Relaxed structures from a DFT study of interstitial H near the interface of amorphous SiO2 on amorphous InGaZnO4

They can include metastable forms and reference structures, such as a clean host or a free molecule. Learned potentials proposed many of the starting structures, and made any amorphous part.

A periodic cell (Ga20HIn20O150Si35Zn20, charge -1), relaxed in r2SCAN:
246
Lattice="11 0 0 0 11 0 0 0 26.3236" pbc="T T T"
O 4.8 10.302 0.021
Si 9.339 10.071 0.114
O 7.648 9.964 0.177
O 9.787 0.546 0.43
O 6.757 1.885 0.401
O 1.561 7.479 0.512
Zn 8.868 2.144 0.629
O 4.678 3.738 0.565
Zn 0.466 5.777 0.61
Ga 6.309 0.154 0.741
O 2.194 2.52 0.734
O 2.155 10.463 0.803
In 5.422 5.786 0.927
O 9.558 6.024 0.987
O 6.666 7.454 1.142
O 10.014 9.027 1.182
In 8.648 7.559 1.919
Ga 0.927 8.691 1.931
Zn 2.992 3.888 2.01
In 1.913 1.007 2.204
O 9.031 3.232 2.2
O 1.055 4.724 2.212
O 6.076 10.766 2.495
O 4.309 5.39 2.667
Zn 4.642 9.364 2.737
O 2.72 8.446 2.829
Ga 10.68 3.601 2.881
O 10.951 7.453 3.09
O 0.753 10.237 3.122
O 6.002 2.824 3.156
O 0.424 1.987 3.299
O 3.531 10.921 3.321
O 3.126 2.529 3.454
Zn 7.861 2.475 3.51
Zn 3.667 6.978 3.748
O 8.167 8.542 3.678
Ga 5.562 4.493 3.784
O 7.025 5.609 3.902
Zn 7.409 10.277 3.901
In 5.046 1.192 4.023
Zn 0.775 5.887 3.959
Ga 2.257 9.848 4.155
O 8.563 0.812 4.256
O 5.15 8.186 4.259
O 10.351 4.499 4.518
In 10.651 0.6 4.673
In 9.953 8.165 4.803
O 2.429 6.111 4.922
Zn 6.834 7.383 4.892
Ga 2.578 2.207 5.2
O 6.145 10.855 5.285
O 1.771 0.55 5.381
O 4.777 4.575 5.442
In 8.387 4.921 5.401
O 7.291 3.121 5.567
O 2.702 8.99 5.683
O 10.655 9.807 5.748
O 8.584 6.944 5.842
O 4.287 1.893 5.918
Zn 5.021 9.284 5.997
O 0.197 6.946 6.068
O 10.122 1.841 6.33
O 1.865 3.562 6.272
Ga 3.174 4.979 6.299
In 7.941 1.235 6.401
Zn 10.872 3.638 6.375
Ga 1.898 7.517 6.484
Ga 5.634 3.493 6.74
O 6.22 7.926 6.961
O 9.442 4.752 7.287
In 2.021 10.466 7.25
O 3.039 6.407 7.426
O 8.237 10.442 7.381
Ga 10.028 6.586 7.51
O 6.147 1.817 7.635
O 6.601 4.895 7.648
Zn 10.098 9.763 7.629
O 4.245 10.138 7.589
Ga 4.516 0.954 7.691
O 3.999 3.901 7.874
Ga 7.538 8.817 7.888
O 2.739 1.272 8.143
O 1.512 8.594 8.086
O 9.232 8.083 8.267
Zn 10.358 1.631 8.379
Ga 2.386 3.03 8.447
Zn 5.646 6.631 8.411
O 8.49 2.209 8.478
O 0.334 10.979 8.457
Ga 7.955 4.025 8.626
O 0.542 3.235 8.754
O 0.38 6.096 8.75
In 2.258 7 9.377
Ga 6.801 1.492 9.47
O 4.309 7.67 9.493
O 6.867 9.144 9.585
O 5.019 0.721 9.699
Ga 10.771 4.66 9.699
Zn 4.83 4.143 9.814
In 4.774 9.617 9.808
O 6.609 3.324 9.938
O 8.931 4.932 9.931
Zn 0.883 9.715 10.003
O 3.136 3.026 10.208
O 6.227 6.145 10.406
O 3.466 5.563 10.482
O 2.809 10.15 10.726
O 10.263 10.424 10.832
O 7.639 0.73 10.917
In 8.347 9.651 10.945
In 3.143 1.151 11.008
O 1.282 8.05 10.983
Ga 7.871 5.868 11.219
O 0.554 4.983 11.345
O 9.73 2.582 11.444
Ga 4.707 6.726 11.371
Zn 2.411 4.299 11.501
O 8.922 7.325 11.644
Ga 10.548 0.961 11.841
In 7.693 2.712 11.895
O 1.259 1.623 11.958
O 4.78 8.585 11.988
O 5.649 2.491 12.347
In 0.152 6.945 12.35
Zn 10.577 3.876 12.639
O 7.469 4.697 12.583
In 2.701 8.995 12.692
O 7.581 9.482 12.871
O 4.428 5.813 13.043
O 3.596 1.018 13.073
O 2.206 6.975 13.208
O 2.751 3.993 13.339
O 9.917 0.087 13.41
Zn 8.486 7.867 13.546
Ga 5.743 9.209 13.521
Si 5.084 1.521 13.552
O 10.162 5.542 13.628
O 5.942 0.141 13.695
Zn 7.909 0.224 13.74
O 10.38 8.423 13.674
O 1.358 10.184 13.744
In 5.676 4.306 13.853
In 1.937 2.082 13.979
O 8.23 2.116 14.023
Si 2.833 5.604 14.002
Si 10.827 9.91 14.128
O 10.87 2.715 14.151
O 6.549 7.708 14.343
O 4.07 9.234 14.508
H 1.517 5.375 14.66
O 5.043 2.522 14.79
Si 9.474 2.578 14.981
Si 9.698 5.501 15.18
O 3.686 5.684 15.447
O 8.59 6.7 15.353
O 6.426 5.215 15.494
O 9.105 4.05 15.553
Si 6.933 6.697 15.563
O 10.377 10.049 15.7
O 2.087 2.03 15.974
Si 4.046 9.694 16.074
O 9.727 1.573 16.224
O 10.88 5.833 16.205
O 5.386 10.572 16.301
O 2.743 10.534 16.5
O 7.908 10.775 16.468
Si 9.514 0.028 16.644
Si 3.627 5.153 16.973
O 6.594 7.383 16.991
Si 2.476 1.02 17.131
O 4.394 3.757 17.095
O 4.177 8.464 17.105
Si 6.522 0.191 17.238
O 6.323 1.79 17.379
O 2.083 5.008 17.49
Si 0.572 5.563 17.613
Si 4.976 2.532 17.928
Si 5.235 7.506 17.861
O 3.801 1.422 18.002
O 4.432 6.121 18.013
O 1.291 0.941 18.236
O 9.936 10.777 18.178
O 0.602 7.025 18.32
O 10.648 4.562 18.508
O 6.494 10.562 18.736
Si 10.936 0.716 19.047
O 10.099 2.081 19.301
O 5.75 8.096 19.297
O 5.393 3.079 19.413
O 2.637 8.131 19.631
Si 10.379 3.591 19.765
Si 1.201 7.39 19.751
Si 5.898 9.612 19.889
O 3.148 3.982 20.413
O 4.383 9.984 20.353
O 0.283 0.029 20.464
O 0.209 8.39 20.548
O 1.408 6.031 20.59
O 0.682 3.519 20.709
Si 4.732 3.843 20.652
O 9.151 4.131 20.707
O 5.268 5.364 20.862
Si 3.369 8.851 20.889
Si 1.82 4.566 21.094
O 6.769 9.753 21.241
Si 0.641 9.738 21.349
O 2.216 9.615 21.729
O 4.09 7.678 21.768
O 4.994 3.013 22.018
Si 5.048 6.41 22.073
Si 8.857 3.963 22.288
O 6.526 6.946 22.401
O 7.572 3.027 22.534
O 1.984 4.697 22.69
O 10.861 9.832 22.741
O 6.103 0.819 22.843
Si 6.782 10.349 22.766
O 8.94 8.032 22.85
Si 6.136 2.418 22.985
O 10.187 3.412 23.021
O 8.573 5.402 23.047
O 8.36 10.597 23.099
Si 7.885 6.881 23.229
O 4.422 5.574 23.345
Si 9.465 9.472 23.421
O 6.119 9.347 23.825
Si 2.966 5.069 23.901
O 5.803 2.86 24.511
Si 10.605 3.431 24.593
O 2.389 6.362 24.706
O 0.785 2.354 24.824
O 3.01 3.714 24.804
O 7.597 6.928 24.832
O 9.721 9.411 25.004
O 3.041 0.94 25.119
O 2.859 9.092 25.079
O 10.938 4.926 25.178
Si 2.292 2.381 25.442
O 9.177 3.155 25.35
In 8.729 5.26 25.626
In 6.199 8.456 25.645
Si 2.769 7.58 25.711
Si 3.193 10.488 25.89
Si 5.977 3.199 26.085
O 4.32 7.277 26.195
O 6.901 4.545 26.291

A periodic cell (Ga20HIn20O150Si35Zn20, charge -1), relaxed in r2SCAN:
246
Lattice="11 0 0 0 11 0 0 0 26.3236" pbc="T T T"
O 7.627 9.963 0.15
Si 9.319 10.064 0.099
O 9.765 0.539 0.419
O 6.724 1.888 0.375
O 4.642 3.746 0.544
O 1.528 7.479 0.502
Zn 8.838 2.133 0.611
Zn 0.451 5.771 0.577
Ga 6.282 0.153 0.706
O 2.16 2.513 0.697
O 2.132 10.463 0.776
In 5.4 5.785 0.936
O 9.547 6.015 0.977
O 6.654 7.444 1.131
O 9.989 9.015 1.164
In 8.636 7.544 1.918
Ga 0.884 8.68 1.924
Zn 2.965 3.878 1.977
In 1.879 1.003 2.173
O 8.995 3.248 2.16
O 1.035 4.725 2.181
O 6.035 10.761 2.455
O 4.261 5.39 2.657
Zn 4.596 9.36 2.7
Ga 10.646 3.61 2.843
O 2.672 8.439 2.814
O 5.955 2.833 3.121
O 10.909 7.452 3.096
O 0.712 10.236 3.094
O 0.381 1.99 3.25
O 3.495 10.906 3.296
O 3.084 2.51 3.405
Zn 7.823 2.516 3.481
O 8.148 8.558 3.647
Zn 3.615 6.975 3.743
Ga 5.521 4.495 3.772
O 6.983 5.616 3.846
Zn 7.383 10.287 3.845
Zn 0.762 5.882 3.921
In 5.009 1.189 3.975
Ga 2.214 9.848 4.138
O 8.531 0.828 4.199
O 5.101 8.19 4.228
O 10.317 4.525 4.47
In 10.618 0.595 4.621
Zn 6.792 7.395 4.829
In 9.917 8.154 4.821
O 2.379 6.129 4.932
Ga 2.528 2.2 5.16
O 6.122 10.855 5.236
O 1.729 0.535 5.334
O 4.731 4.59 5.429
In 8.364 4.96 5.364
O 7.281 3.157 5.503
O 2.602 8.979 5.673
O 10.578 9.827 5.743
O 8.502 6.972 5.803
O 4.243 1.896 5.851
Zn 5.003 9.283 5.952
O 0.147 6.962 6.132
O 1.811 3.573 6.181
In 7.933 1.242 6.318
O 10.112 1.845 6.275
Zn 10.842 3.651 6.316
Ga 3.115 4.957 6.296
Ga 1.861 7.509 6.51
Ga 5.594 3.505 6.706
O 6.171 7.917 6.929
O 9.432 4.778 7.247
In 1.959 10.459 7.226
O 2.983 6.376 7.44
O 8.159 10.469 7.396
O 6.116 1.814 7.499
O 4.192 10.113 7.518
Ga 4.473 0.934 7.597
O 6.574 4.901 7.607
Ga 10.043 6.574 7.598
Zn 10.033 9.801 7.628
Ga 7.499 8.8 7.841
O 3.955 3.882 7.874
O 2.702 1.276 8.036
O 1.53 8.593 8.157
Zn 10.349 1.65 8.332
O 9.204 8.095 8.251
O 8.473 2.234 8.358
Zn 5.656 6.603 8.382
Ga 2.382 2.984 8.52
O 0.293 10.979 8.45
Ga 7.944 4.03 8.553
O 0.541 3.231 8.761
O 0.352 6.087 8.864
Ga 6.79 1.442 9.267
In 2.264 6.963 9.407
O 5.022 0.688 9.532
O 4.333 7.618 9.498
O 6.843 9.043 9.558
In 4.758 9.599 9.747
O 6.575 3.269 9.849
Ga 10.751 4.598 9.771
Zn 4.798 4.13 9.851
O 8.911 4.908 9.865
Zn 0.984 9.736 10.041
O 3.13 3.006 10.261
O 6.243 6.054 10.415
O 7.691 0.653 10.633
O 3.425 5.542 10.565
In 8.398 9.648 10.814
O 2.876 10.209 10.758
O 10.353 10.375 10.895
O 1.397 8.028 11.091
In 3.421 1.175 11.167
Ga 7.903 5.807 11.202
Ga 4.752 6.734 11.336
O 9.733 2.506 11.4
Zn 2.279 4.252 11.531
O 0.422 4.906 11.456
O 8.956 7.268 11.607
In 7.585 2.535 11.685
Ga 10.644 0.96 11.861
O 1.361 1.64 11.992
O 5.449 1.999 12.034
O 4.783 8.602 11.983
In 0.167 6.894 12.375
O 7.763 4.53 12.528
Zn 10.131 3.847 12.748
In 2.715 8.932 12.738
O 7.584 9.555 12.726
O 4.597 5.977 13.042
O 3.569 0.942 13.327
O 9.962 0.117 13.443
O 2.6 4.215 13.436
O 2.148 6.877 13.424
Zn 8.489 7.959 13.419
Si 5.123 1.433 13.536
Ga 5.774 9.211 13.496
Zn 7.961 0.263 13.703
O 7.993 2.154 13.723
O 10.13 5.595 13.717
O 10.351 8.407 13.672
O 1.362 10.091 13.779
O 5.962 0.061 13.851
Si 3.225 5.695 13.857
In 1.988 2.186 13.968
Si 10.821 9.892 14.139
O 10.97 2.828 14.246
In 6.921 3.763 14.448
O 6.731 7.795 14.354
O 4.097 9.136 14.536
O 5.26 2.573 14.64
Si 9.747 5.598 15.273
O 6.405 5.345 15.539
O 3.459 5.698 15.476
O 9.123 4.092 15.606
O 8.652 6.734 15.611
Si 7 6.806 15.622
Si 10.277 2.872 15.703
O 10.348 10.011 15.715
O 2.169 2.044 15.964
Si 4.008 9.647 16.081
O 9.599 1.508 16.192
O 0.063 5.784 16.166
O 5.336 10.514 16.389
O 2.718 10.524 16.481
O 7.872 10.7 16.534
H 0.215 3.26 16.734
Si 9.471 10.972 16.66
O 4.414 3.728 17.015
Si 3.618 5.121 16.97
O 6.53 7.515 16.991
Si 2.486 1.007 17.114
O 4.059 8.425 17.136
Si 6.491 0.158 17.273
O 6.3 1.774 17.356
O 2.117 4.952 17.615
Si 0.63 5.578 17.653
Si 4.957 2.526 17.919
Si 5.173 7.525 17.873
O 3.788 1.415 18.022
O 4.471 6.08 17.981
O 1.265 0.952 18.179
O 9.922 10.778 18.199
O 0.668 7.074 18.278
O 10.603 4.695 18.567
O 6.465 10.597 18.797
Si 10.929 0.745 19.025
O 10.115 2.139 19.229
O 5.681 8.116 19.313
O 5.366 3.119 19.383
Si 1.208 7.435 19.737
O 2.654 8.157 19.66
Si 10.355 3.637 19.764
Si 5.869 9.62 19.925
O 3.122 4.007 20.402
O 4.37 10.012 20.425
O 0.296 0.093 20.454
O 0.199 8.447 20.496
Si 4.705 3.864 20.64
O 1.38 6.069 20.575
O 0.656 3.558 20.705
O 9.104 4.119 20.698
O 5.239 5.383 20.866
Si 3.354 8.872 20.937
Si 1.799 4.604 21.084
O 6.764 9.728 21.262
Si 0.618 9.782 21.33
O 4.061 7.688 21.812
O 2.182 9.634 21.751
O 4.967 3.01 21.989
Si 5.026 6.418 22.09
Si 8.82 3.959 22.282
O 6.506 6.951 22.406
O 7.534 3.026 22.529
O 1.964 4.737 22.675
O 10.809 9.867 22.703
O 6.065 0.815 22.827
O 8.92 8.039 22.838
Si 6.748 10.344 22.78
Si 6.098 2.414 22.972
O 10.153 3.403 23.001
O 8.551 5.403 23.03
O 8.319 10.602 23.131
Si 7.871 6.884 23.225
O 4.41 5.567 23.355
Si 9.437 9.48 23.414
O 6.072 9.346 23.831
Si 2.947 5.067 23.899
O 5.756 2.857 24.493
Si 10.574 3.421 24.573
O 2.373 6.348 24.719
O 0.752 2.339 24.79
O 2.98 3.695 24.768
O 7.591 6.93 24.828
O 9.721 9.409 24.991
O 3.011 0.928 25.081
O 2.833 9.081 25.06
O 10.911 4.915 25.155
O 9.146 3.148 25.33
Si 2.259 2.365 25.409
In 8.704 5.249 25.627
In 6.178 8.446 25.644
Si 2.746 7.579 25.713
Si 3.167 10.482 25.863
Si 5.94 3.202 26.066
O 4.295 7.282 26.205
O 6.864 4.547 26.265
O 4.773 10.3 26.316

A periodic cell (Ga20HIn20O150Si35Zn20, charge +1), relaxed in r2SCAN:
246
Lattice="11 0 0 0 11 0 0 0 26.3236" pbc="T T T"
O 4.755 10.28 0.049
Si 9.298 10.062 0.127
O 7.61 9.957 0.225
O 9.769 0.538 0.399
O 6.728 1.877 0.366
O 4.652 3.728 0.533
O 1.547 7.482 0.505
Zn 8.848 2.136 0.57
Zn 0.452 5.793 0.587
Ga 6.266 0.157 0.732
O 2.169 2.508 0.73
O 2.105 10.433 0.802
In 5.401 5.773 0.894
O 9.545 6.026 0.988
O 6.633 7.445 1.144
O 9.993 9.04 1.204
In 8.614 7.561 1.897
Ga 0.912 8.722 1.895
Zn 2.997 3.885 1.972
O 9.057 3.228 2.146
In 1.889 1.003 2.191
O 1.063 4.734 2.187
O 6.027 10.802 2.497
O 4.301 5.403 2.653
Zn 4.596 9.39 2.701
Ga 10.692 3.612 2.847
O 2.71 8.464 2.822
O 10.965 7.473 3.079
O 0.727 10.257 3.127
O 5.999 2.854 3.153
O 0.458 2.026 3.338
O 3.491 10.943 3.341
Zn 7.856 2.493 3.425
O 3.138 2.553 3.443
Zn 3.663 6.994 3.723
O 8.146 8.561 3.658
Ga 5.561 4.526 3.767
Zn 7.397 10.304 3.848
O 7.024 5.645 3.869
Zn 0.8 5.905 3.893
In 5.019 1.226 4
Ga 2.226 9.844 4.149
O 8.544 0.849 4.207
O 5.13 8.229 4.258
O 10.366 4.519 4.492
In 10.623 0.624 4.657
Zn 6.828 7.417 4.849
In 9.944 8.172 4.767
O 2.419 6.136 4.917
Ga 2.529 2.22 5.158
In 8.417 4.955 5.331
O 6.17 10.921 5.282
O 1.721 0.577 5.415
O 4.783 4.623 5.439
O 7.285 3.195 5.57
O 2.633 9.01 5.695
O 10.541 9.843 5.73
O 8.567 6.965 5.833
O 4.232 1.905 5.904
Zn 5.029 9.325 5.954
O 0.169 6.976 6.075
In 7.878 1.248 6.324
O 10.052 1.878 6.314
O 1.854 3.569 6.293
Zn 10.843 3.663 6.339
Ga 3.164 5.003 6.271
Ga 1.866 7.525 6.483
Ga 5.657 3.556 6.718
O 6.219 7.981 6.953
O 9.411 4.785 7.284
In 2.011 10.491 7.258
O 2.998 6.408 7.431
Ga 9.994 6.628 7.5
O 4.23 10.181 7.527
O 8.171 10.552 7.493
Ga 4.523 1.003 7.62
O 6.146 1.903 7.594
Zn 10.035 9.834 7.596
O 6.558 4.919 7.739
O 3.991 3.926 7.865
Ga 7.523 8.872 7.889
O 1.503 8.611 8.12
O 2.749 1.294 8.239
Zn 10.321 1.663 8.326
O 9.211 8.136 8.264
O 0.302 0.015 8.429
Ga 2.354 3.085 8.375
Zn 5.683 6.652 8.357
O 8.467 2.255 8.541
Ga 7.97 4.063 8.614
O 0.52 3.254 8.738
O 0.35 6.157 8.774
Ga 6.815 1.53 9.432
In 2.267 7.002 9.376
O 4.348 7.678 9.453
O 5.061 0.741 9.584
O 6.848 9.15 9.604
Ga 10.785 4.684 9.685
In 4.764 9.658 9.703
Zn 4.806 4.16 9.751
O 8.947 4.922 9.941
Zn 0.825 9.625 9.898
O 6.559 3.317 10.055
O 3.077 3.099 10.205
O 6.314 6.21 10.414
O 3.508 5.607 10.543
O 2.735 10.091 10.47
In 3.047 1.113 10.671
O 10.266 10.387 10.83
In 8.319 9.709 10.925
O 7.59 0.779 10.963
O 1.354 8.05 11.065
Ga 7.953 5.912 11.188
Ga 4.779 6.836 11.24
O 0.567 4.998 11.327
O 9.809 2.575 11.521
Zn 2.427 4.315 11.546
O 8.995 7.338 11.69
Ga 10.572 0.927 11.809
In 7.742 2.698 11.896
O 1.336 1.506 11.997
O 4.773 8.594 11.998
O 3.988 0.42 12.385
In 0.177 6.937 12.357
O 7.588 4.702 12.548
In 2.736 9.16 12.586
Zn 10.797 3.818 12.698
O 5.682 2.547 12.902
O 7.572 9.518 12.86
O 4.535 5.895 13.034
O 9.937 0.088 13.415
O 2.187 7.086 13.399
Si 4.866 1.218 13.487
O 2.41 4.367 13.451
Zn 8.529 7.933 13.544
Ga 5.744 9.219 13.538
O 10.273 5.504 13.645
In 5.887 4.435 13.718
O 10.454 8.446 13.709
Zn 7.913 0.249 13.76
Si 3.069 5.801 13.858
O 1.388 10.326 13.858
O 5.979 0.118 13.956
O 8.294 2.128 14.027
In 1.862 1.571 14.056
Si 10.829 9.939 14.175
O 10.989 2.635 14.25
O 6.601 7.71 14.339
O 4.042 9.268 14.51
O 3.82 1.727 14.601
Si 9.531 2.548 15.003
Si 9.764 5.48 15.174
O 3.447 5.768 15.449
O 8.61 6.637 15.367
O 9.165 4.033 15.548
O 6.34 5.231 15.48
Si 6.953 6.698 15.569
O 10.368 10.067 15.736
O 0.007 5.78 16.145
Si 4.005 9.65 16.092
O 9.71 1.565 16.274
O 1.74 1.903 16.31
O 5.35 10.455 16.445
O 2.72 10.545 16.549
O 7.887 10.764 16.501
H 1.625 2.826 16.578
Si 9.486 0.021 16.695
O 4.358 3.69 16.863
Si 3.586 5.112 16.919
O 6.551 7.355 16.983
O 4.068 8.354 17.045
Si 6.502 0.167 17.275
O 6.241 1.774 17.268
Si 2.438 0.875 17.417
O 2.062 4.807 17.467
Si 0.591 5.514 17.611
Si 5.173 7.474 17.84
Si 4.953 2.571 17.867
O 4.412 6.044 17.963
O 3.764 1.483 18.087
O 9.916 10.739 18.215
O 0.701 6.978 18.281
O 10.617 4.541 18.471
O 1.35 0.677 18.572
O 6.516 10.631 18.803
Si 10.856 0.627 19.192
O 5.691 8.131 19.237
O 10.115 2.06 19.264
O 5.39 3.233 19.277
O 2.664 8.134 19.622
Si 1.248 7.361 19.74
Si 10.361 3.574 19.751
Si 5.882 9.622 19.897
O 4.367 10.017 20.336
O 3.14 3.89 20.41
O 1.47 5.988 20.542
O 0.227 8.337 20.526
Si 4.736 3.874 20.606
O 0.007 10.962 20.641
O 0.677 3.499 20.665
O 9.139 4.111 20.686
O 5.17 5.422 20.818
Si 3.354 8.888 20.888
Si 1.827 4.52 21.084
O 6.745 9.695 21.249
Si 0.582 9.664 21.407
O 2.181 9.669 21.677
O 4.064 7.73 21.792
O 5.091 3.006 21.916
Si 4.991 6.429 22.073
Si 8.865 3.942 22.279
O 6.48 6.922 22.398
O 7.626 2.954 22.525
O 1.955 4.669 22.676
O 6.116 0.795 22.824
O 8.892 7.979 22.845
O 10.897 9.637 22.845
Si 6.8 10.326 22.764
Si 6.168 2.395 22.952
O 10.219 3.434 22.992
O 8.525 5.365 23.029
O 8.391 10.556 23.053
Si 7.834 6.838 23.228
O 4.374 5.56 23.32
Si 9.437 9.393 23.446
O 6.141 9.347 23.843
Si 2.928 5.051 23.895
O 5.79 2.866 24.463
Si 10.595 3.429 24.575
O 2.353 6.346 24.697
O 0.758 2.338 24.822
O 2.982 3.695 24.792
O 7.55 6.885 24.831
O 9.622 9.34 25.036
O 3.012 0.921 25.127
O 2.833 9.08 25.063
O 10.92 4.918 25.179
O 9.149 3.152 25.299
Si 2.264 2.364 25.435
In 8.714 5.246 25.631
In 6.184 8.443 25.649
Si 2.747 7.568 25.693
Si 3.155 10.466 25.89
Si 5.953 3.192 26.045
O 4.3 7.262 26.167
O 6.883 4.526 26.283

A periodic cell (Ga20HIn20O150Si35Zn20, charge +1), relaxed in HSE06:
246
Lattice="11 0 0 0 11 0 0 0 26.3236" pbc="T T T"
Si 9.324 10.104 0.072
O 4.734 10.323 0.07
O 7.63 9.978 0.157
O 9.753 0.566 0.446
O 6.706 1.906 0.42
O 1.564 7.489 0.538
Zn 8.835 2.166 0.586
O 4.637 3.767 0.585
Zn 0.435 5.812 0.592
Ga 6.275 0.16 0.72
O 2.148 2.495 0.74
O 2.102 10.433 0.832
In 5.396 5.812 0.931
O 9.532 6.05 1.02
O 6.657 7.468 1.121
O 10.01 9.05 1.128
In 8.632 7.627 1.867
Ga 0.94 8.753 1.899
Zn 3.006 3.874 1.976
In 1.894 1.008 2.212
O 9.073 3.225 2.185
O 1.059 4.738 2.197
O 6.054 10.794 2.488
O 4.328 5.421 2.692
Zn 4.609 9.406 2.718
Ga 10.704 3.613 2.877
O 2.726 8.48 2.851
O 10.984 7.515 3.091
O 0.745 10.271 3.143
O 6.01 2.843 3.218
O 0.47 2.027 3.366
Zn 7.869 2.482 3.447
O 3.503 10.953 3.366
O 3.148 2.549 3.457
O 8.173 8.563 3.656
Ga 5.555 4.516 3.808
Zn 3.673 7.008 3.756
O 7.019 5.616 3.936
Zn 0.814 5.926 3.875
Zn 7.413 10.311 3.855
In 5.033 1.213 4.024
O 8.556 0.849 4.25
Ga 2.239 9.85 4.168
O 5.146 8.238 4.271
O 10.369 4.538 4.51
In 10.636 0.626 4.676
Zn 6.846 7.409 4.84
In 9.958 8.173 4.78
O 2.417 6.151 4.944
Ga 2.555 2.21 5.172
O 6.174 10.914 5.287
O 1.738 0.575 5.435
In 8.422 4.95 5.368
O 4.768 4.587 5.472
O 7.295 3.186 5.642
O 2.638 9.023 5.726
O 10.547 9.845 5.734
O 8.594 6.964 5.84
O 4.249 1.881 5.932
Zn 5.057 9.329 5.977
O 0.184 7.024 6.122
O 10.076 1.885 6.317
O 1.875 3.556 6.291
Zn 10.868 3.67 6.33
Ga 3.154 4.99 6.283
In 7.897 1.252 6.358
Ga 1.889 7.531 6.514
Ga 5.656 3.533 6.756
O 6.231 7.969 6.961
O 9.429 4.788 7.299
In 2.027 10.498 7.267
O 2.988 6.383 7.453
Ga 10.001 6.632 7.517
O 8.189 10.534 7.466
Zn 10.052 9.84 7.612
O 4.259 10.177 7.579
Ga 4.531 0.994 7.657
O 6.145 1.862 7.664
O 6.564 4.905 7.748
O 3.996 3.9 7.899
Ga 7.533 8.87 7.872
O 1.586 8.629 8.192
O 2.782 1.263 8.288
Zn 10.362 1.666 8.312
O 9.211 8.136 8.283
O 0.341 0.009 8.437
Ga 2.384 3.05 8.428
Zn 5.697 6.652 8.379
O 8.487 2.214 8.54
Ga 7.974 4.026 8.609
O 0.554 3.262 8.735
O 0.346 6.167 8.805
In 2.282 6.962 9.395
Ga 6.852 1.471 9.498
O 4.341 7.664 9.492
O 6.842 9.147 9.579
O 5.082 0.706 9.736
Ga 10.787 4.67 9.683
In 4.758 9.631 9.716
Zn 4.834 4.111 9.776
O 8.947 4.901 9.941
Zn 0.91 9.611 9.947
O 6.62 3.303 10.002
O 3.106 3.062 10.245
O 6.306 6.2 10.414
O 3.523 5.58 10.552
O 2.842 10.099 10.73
O 10.239 10.286 10.732
In 3.073 1.117 10.815
In 8.36 9.497 10.899
O 7.716 0.745 11.021
O 1.389 7.998 11.108
Ga 7.944 5.907 11.173
O 0.583 4.978 11.319
Ga 4.778 6.785 11.28
O 9.833 2.587 11.429
Zn 2.452 4.308 11.564
Ga 10.461 0.869 11.658
O 8.978 7.344 11.652
In 7.819 2.808 11.81
O 1.211 1.408 11.869
O 4.739 8.514 12.066
In 0.163 6.878 12.353
O 5.79 2.625 12.54
O 7.596 4.759 12.568
Zn 10.829 3.771 12.682
In 2.685 8.947 12.699
O 7.516 9.422 12.807
O 3.594 1.138 12.904
O 4.535 5.806 13.077
O 9.898 0.029 13.287
Zn 7.857 0.281 13.359
Si 5.053 1.513 13.473
O 2.415 4.283 13.46
O 2.173 6.972 13.457
O 5.893 0.154 13.641
O 10.294 5.457 13.634
Zn 8.499 7.885 13.579
Ga 5.732 9.179 13.554
O 10.416 8.389 13.655
In 5.919 4.359 13.79
O 1.322 10.228 13.827
In 1.708 1.427 13.921
O 8.238 2.106 13.933
Si 3.08 5.694 13.915
Si 10.746 9.892 14.108
O 10.914 2.554 14.189
O 6.615 7.76 14.476
O 4.044 9.274 14.516
O 4.905 2.502 14.783
Si 9.461 2.496 14.94
Si 9.777 5.417 15.161
H 4.086 2.451 15.326
O 8.645 6.599 15.335
O 9.122 3.985 15.482
O 6.361 5.242 15.504
O 3.445 5.668 15.499
Si 7.006 6.679 15.636
O 10.23 10.023 15.641
O 2.491 1.806 15.748
O 0.007 5.681 16.149
Si 4.056 9.647 16.111
O 9.624 1.512 16.199
O 5.314 10.639 16.308
O 7.825 10.725 16.602
O 2.724 10.382 16.653
Si 9.418 10.981 16.661
Si 3.574 5.123 17.023
O 4.325 8.373 17.036
Si 2.521 0.94 17.108
O 4.335 3.704 17.058
O 6.717 7.26 17.109
Si 6.441 0.195 17.308
O 6.253 1.802 17.422
O 2.073 4.957 17.617
Si 0.549 5.497 17.646
Si 5.311 7.435 17.9
O 1.182 1.089 17.982
Si 4.918 2.535 18.003
O 4.465 6.067 17.996
O 3.751 1.411 18.061
O 9.965 10.733 18.148
O 0.515 6.975 18.301
O 10.591 4.503 18.49
O 6.341 10.572 18.79
Si 10.957 0.724 18.96
O 10.078 2.035 19.295
O 5.737 8.072 19.329
O 5.303 3.127 19.449
O 2.542 8.047 19.645
Si 1.075 7.368 19.75
Si 10.338 3.546 19.77
Si 5.795 9.59 19.938
O 0.484 0.028 20.306
O 4.262 9.906 20.354
O 3.101 4.105 20.461
O 0.096 8.425 20.477
O 1.212 6.026 20.626
O 0.652 3.494 20.699
Si 4.671 3.887 20.711
O 9.097 4.074 20.684
O 5.295 5.367 20.913
Si 3.27 8.767 20.907
Si 1.727 4.592 21.13
Si 0.591 9.751 21.278
O 6.65 9.768 21.284
O 4.019 7.622 21.778
O 2.118 9.503 21.765
O 4.912 3.02 22.046
Si 5.011 6.399 22.122
Si 8.793 3.969 22.269
O 7.496 3.056 22.538
O 6.454 6.989 22.491
O 10.717 9.97 22.592
O 1.896 4.719 22.722
O 8.889 8.08 22.836
Si 6.678 10.377 22.801
O 6.011 0.848 22.867
Si 6.071 2.442 23.006
O 10.122 3.428 23.011
O 8.535 5.436 22.958
O 8.249 10.629 23.121
Si 7.87 6.899 23.218
O 4.359 5.544 23.361
Si 9.397 9.536 23.373
Si 2.905 5.052 23.922
O 6.015 9.394 23.872
O 5.755 2.886 24.534
Si 10.54 3.462 24.579
O 0.704 2.375 24.842
O 2.946 3.689 24.81
O 2.359 6.34 24.752
O 7.627 6.933 24.831
O 9.725 9.496 24.947
O 2.945 0.916 25.132
O 2.824 9.085 25.094
O 10.867 4.95 25.176
O 9.108 3.2 25.331
Si 2.215 2.364 25.443
In 6.194 8.446 25.629
In 8.693 5.281 25.67
Si 2.754 7.577 25.722
Si 3.139 10.477 25.907
Si 5.934 3.221 26.102
O 4.31 7.284 26.193
O 6.857 4.564 26.32
